Relaxed point defects in TaGe (P213)

Each is one defect in a periodic cell, named by the atoms that it adds and removes. Nearby atoms may have rearranged, and its site needn't be the most stable one. Unless it was free, the lattice is the bulk crystal's, which may come from another functional.

One Ta vacancy (Ge32Ta31), relaxed in LDA:
63
Lattice="10.0933 0 0 0 10.0933 0 0 0 10.0933" pbc="T T T"
Ge 2.994 4.549 0.489
Ge 8.051 4.609 0.49
Ge 8.09 9.61 0.511
Ge 2.909 9.677 0.495
Ta 5.61 0.559 0.55
Ta 0.55 5.61 0.559
Ta 5.593 5.613 0.558
Ge 1.919 1.919 1.919
Ta 4.454 8.15 1.945
Ge 7.081 2.045 2.025
Ta 4.446 3.067 1.982
Ta 9.512 3.12 1.956
Ge 2.025 7.081 2.045
Ge 7.058 7.113 2.034
Ta 9.538 8.076 2.018
Ge 9.677 0.495 2.909
Ge 4.549 0.489 2.994
Ge 4.549 5.545 3.014
Ge 9.617 5.513 3.033
Ta 1.982 4.446 3.067
Ta 7.017 4.512 3.076
Ta 1.956 9.512 3.12
Ta 7.032 9.569 3.084
Ta 3.067 1.982 4.446
Ta 8.15 1.945 4.454
Ge 0.489 2.994 4.549
Ge 5.545 3.014 4.549
Ta 3.076 7.017 4.512
Ta 8.128 7.017 4.485
Ge 5.534 8.067 4.541
Ge 0.49 8.051 4.609
Ge 3.014 4.549 5.545
Ge 8.067 4.541 5.534
Ge 3.033 9.617 5.513
Ge 8.084 9.609 5.534
Ta 0.559 0.55 5.61
Ta 5.613 0.558 5.593
Ta 0.558 5.593 5.613
Ta 5.606 5.606 5.606
Ta 4.512 3.076 7.017
Ta 9.569 3.084 7.032
Ta 4.485 8.128 7.017
Ta 9.553 8.148 7.049
Ge 2.045 2.025 7.081
Ge 7.113 2.034 7.058
Ge 2.034 7.058 7.113
Ge 7.088 7.088 7.088
Ge 4.609 0.49 8.051
Ge 9.61 0.511 8.09
Ta 7.017 4.485 8.128
Ge 4.541 5.534 8.067
Ge 9.609 5.534 8.084
Ta 2.018 9.538 8.076
Ta 7.049 9.553 8.148
Ta 1.945 4.454 8.15
Ta 3.12 1.956 9.512
Ta 8.076 2.018 9.538
Ge 5.513 3.033 9.617
Ta 3.084 7.032 9.569
Ta 8.148 7.049 9.553
Ge 0.511 8.09 9.61
Ge 5.534 8.084 9.609
Ge 0.495 2.909 9.677

One Ge vacancy (Ge31Ta32), relaxed in LDA:
63
Lattice="10.0933 0 0 0 10.0933 0 0 0 10.0933" pbc="T T T"
Ge 3.006 4.51 0.496
Ge 8.068 4.544 0.497
Ge 8.062 9.606 0.482
Ge 2.998 9.653 0.521
Ta 0.559 0.559 0.559
Ta 5.588 0.559 0.559
Ta 0.559 5.588 0.559
Ta 5.602 5.591 0.56
Ge 7.084 2.03 2.038
Ta 4.468 3.045 2.006
Ta 9.555 3.032 1.973
Ge 2.038 7.084 2.03
Ge 7.081 7.075 2.036
Ta 4.49 8.12 1.97
Ta 9.526 8.115 1.968
Ge 4.51 0.496 3.006
Ge 9.653 0.521 2.998
Ta 2.006 4.468 3.045
Ge 4.575 5.531 3.021
Ge 9.625 5.523 3.015
Ta 1.973 9.555 3.032
Ta 7.018 4.481 3.08
Ta 7.013 9.556 3.072
Ta 3.045 2.006 4.468
Ta 8.12 1.97 4.49
Ge 0.496 3.006 4.51
Ta 3.08 7.018 4.481
Ta 8.14 7.011 4.487
Ge 0.497 8.068 4.544
Ge 5.531 3.021 4.575
Ge 5.546 8.06 4.556
Ge 3.021 4.575 5.531
Ge 8.06 4.556 5.546
Ge 3.015 9.625 5.523
Ge 8.057 9.604 5.531
Ta 0.559 0.559 5.588
Ta 5.591 0.56 5.602
Ta 0.56 5.602 5.591
Ta 5.604 5.604 5.604
Ta 4.481 3.08 7.018
Ta 9.556 3.072 7.013
Ta 4.487 8.14 7.011
Ta 9.543 8.122 7.007
Ge 2.03 2.038 7.084
Ge 7.075 2.036 7.081
Ge 2.036 7.081 7.075
Ge 7.082 7.082 7.082
Ge 4.544 0.497 8.068
Ge 9.606 0.482 8.062
Ta 1.97 4.49 8.12
Ta 7.011 4.487 8.14
Ge 4.556 5.546 8.06
Ge 9.604 5.531 8.057
Ta 1.968 9.526 8.115
Ta 7.007 9.543 8.122
Ta 8.115 1.968 9.526
Ta 8.122 7.007 9.543
Ta 3.032 1.973 9.555
Ge 5.523 3.015 9.625
Ta 3.072 7.013 9.556
Ge 0.482 8.062 9.606
Ge 5.531 8.057 9.604
Ge 0.521 2.998 9.653
